Relaxed structures: TaNbGe

In TaNbGe, one Ge atom in 8 was replaced by Si, As or In. All runs used one cell of 24 atoms, in which the atoms and the lattice relaxed.

Si substituting for Ge in TaNbGe (Pnma), 1 in 8, relaxed in r2SCAN:
24
Lattice="0 -7.0751 0 6.7945 -3.5376 -0.006 -0.0075 3.5376 8.4593" pbc="T T T"
Ta 5.846 -7.98 0.518
Ta 5.846 -4.402 0.518
Ge 1.716 -4.423 1.177
Ge 1.716 -0.883 1.177
Nb 3.706 -6.191 1.447
Nb 3.711 -2.653 1.421
Nb 0.311 -2.653 2.772
Nb 0.311 0.884 2.775
Ge 5.113 -7.958 3.04
Ge 5.113 -4.423 3.04
Ta 2.455 -4.421 3.691
Ta 2.455 -0.885 3.691
Ta 4.333 -6.191 4.78
Ta 4.334 -2.653 4.763
Ge 1.683 -2.653 5.416
Ge 1.663 0.884 5.409
Nb 6.466 -7.946 5.708
Nb 6.466 -4.435 5.708
Nb 3.104 -4.444 7.005
Nb 3.104 -0.862 7.005
Si 5.082 -6.191 7.267
Ge 5.064 -2.653 7.277
Ta 0.918 -2.653 7.915
Ta 0.927 0.884 7.92

Si substituting for Ge in TaNbGe (Pnma), 1 in 8, relaxed in PBEsol:
24
Lattice="0 -7.0042 0 6.7683 -3.5021 -0.005 -0.0062 3.5021 8.4224" pbc="T T T"
Ta 5.827 -7.899 0.52
Ta 5.827 -4.358 0.52
Ge 1.712 -4.378 1.174
Ge 1.712 -0.875 1.174
Nb 3.692 -6.129 1.437
Nb 3.697 -2.627 1.415
Nb 0.31 -2.627 2.762
Nb 0.31 0.876 2.764
Ge 5.096 -7.878 3.026
Ge 5.096 -4.379 3.026
Ta 2.449 -4.377 3.672
Ta 2.449 -0.876 3.672
Ta 4.315 -2.627 4.746
Ta 4.315 -6.129 4.763
Ge 1.674 -2.627 5.394
Ge 1.655 0.876 5.387
Nb 6.442 -7.867 5.679
Nb 6.442 -4.391 5.679
Nb 3.093 -4.398 6.978
Nb 3.093 -0.855 6.978
Si 5.06 -6.129 7.236
Ge 5.044 -2.627 7.244
Ta 0.913 -2.627 7.878
Ta 0.921 0.876 7.883

As substituting for Ge in TaNbGe (Pnma), 1 in 8, relaxed in r2SCAN:
24
Lattice="0 -7.0906 0 6.7979 -3.5453 -0.0061 -0.0076 3.5453 8.4695" pbc="T T T"
Ta 5.849 -7.986 0.525
Ta 5.849 -4.422 0.525
Ge 1.712 -4.432 1.186
Ge 1.712 -0.886 1.186
Nb 3.705 -6.204 1.451
Nb 3.699 -2.659 1.472
Nb 0.306 -2.659 2.775
Nb 0.307 0.886 2.777
Ge 5.118 -7.974 3.043
Ge 5.118 -4.435 3.043
Ta 2.457 -4.433 3.699
Ta 2.457 -0.885 3.699
Ta 4.339 -6.204 4.766
Ta 4.34 -2.659 4.765
Ge 1.682 -2.659 5.416
Ge 1.675 0.886 5.417
Nb 6.486 -7.979 5.686
Nb 6.486 -4.43 5.686
Nb 3.083 -4.435 7.013
Nb 3.083 -0.883 7.013
As 5.08 -6.204 7.274
Ge 5.071 -2.659 7.281
Ta 0.941 -2.659 7.929
Ta 0.93 0.886 7.934

As substituting for Ge in TaNbGe (Pnma), 1 in 8, relaxed in PBEsol:
24
Lattice="0 -7.0191 0 6.769 -3.5096 -0.0067 -0.0083 3.5096 8.4325" pbc="T T T"
Ta 5.826 -7.907 0.524
Ta 5.826 -4.377 0.524
Ge 1.707 -4.388 1.183
Ge 1.707 -0.876 1.183
Nb 3.691 -6.142 1.442
Nb 3.683 -2.632 1.461
Nb 0.307 -2.632 2.766
Nb 0.306 0.877 2.769
Ge 5.098 -7.894 3.027
Ge 5.098 -4.39 3.027
Ta 2.449 -4.387 3.68
Ta 2.449 -0.877 3.68
Ta 4.316 -6.142 4.747
Ta 4.319 -2.632 4.746
Ge 1.672 -2.632 5.395
Ge 1.663 0.877 5.395
Nb 6.455 -7.896 5.659
Nb 6.455 -4.387 5.659
Nb 3.071 -4.392 6.986
Nb 3.071 -0.872 6.986
As 5.056 -6.142 7.238
Ge 5.046 -2.632 7.246
Ta 0.933 -2.632 7.891
Ta 0.923 0.877 7.896

In substituting for Ge in TaNbGe (Pnma), 1 in 8, relaxed in r2SCAN:
24
Lattice="0 -7.0876 0 6.859 -3.5438 0.029 0.0359 3.5438 8.5529" pbc="T T T"
Ta 5.969 -7.912 0.627
Ta 5.969 -4.492 0.627
Ge 1.78 -4.428 1.196
Ge 1.78 -0.888 1.196
Nb 3.788 -6.202 1.535
Nb 3.776 -2.658 1.58
Nb 0.343 -2.658 2.788
Nb 0.356 0.886 2.798
Ge 5.201 -7.987 3.129
Ge 5.201 -4.417 3.129
Ta 2.505 -4.427 3.729
Ta 2.505 -0.888 3.729
Ta 4.375 -6.202 4.796
Ta 4.369 -2.658 4.854
Ge 1.652 -2.658 5.446
Ge 1.715 0.886 5.463
Nb 6.565 -8.004 5.723
Nb 6.565 -4.399 5.723
Nb 3.047 -4.369 7.036
Nb 3.047 -0.946 7.036
In 5.082 -6.202 7.421
Ge 5.151 -2.658 7.389
Ta 0.998 -2.658 8.026
Ta 0.999 0.886 8.003

In substituting for Ge in TaNbGe (Pnma), 1 in 8, relaxed in PBEsol:
24
Lattice="0 -7.0197 0 6.8284 -3.5099 0.0283 0.0351 3.5099 8.5102" pbc="T T T"
Ta 5.946 -7.837 0.627
Ta 5.946 -4.447 0.627
Ge 1.776 -4.385 1.189
Ge 1.776 -0.88 1.189
Nb 3.77 -6.142 1.523
Nb 3.76 -2.632 1.571
Nb 0.343 -2.632 2.779
Nb 0.353 0.877 2.785
Ge 5.182 -7.91 3.113
Ge 5.182 -4.375 3.113
Ta 2.498 -4.385 3.708
Ta 2.498 -0.88 3.708
Ta 4.353 -6.142 4.777
Ta 4.345 -2.632 4.833
Ge 1.641 -2.632 5.418
Ge 1.706 0.877 5.437
Nb 6.536 -7.929 5.693
Nb 6.536 -4.355 5.693
Nb 3.031 -4.326 7.001
Nb 3.031 -0.938 7.001
In 5.056 -6.142 7.384
Ge 5.122 -2.632 7.351
Ta 0.987 -2.632 7.982
Ta 0.989 0.877 7.959
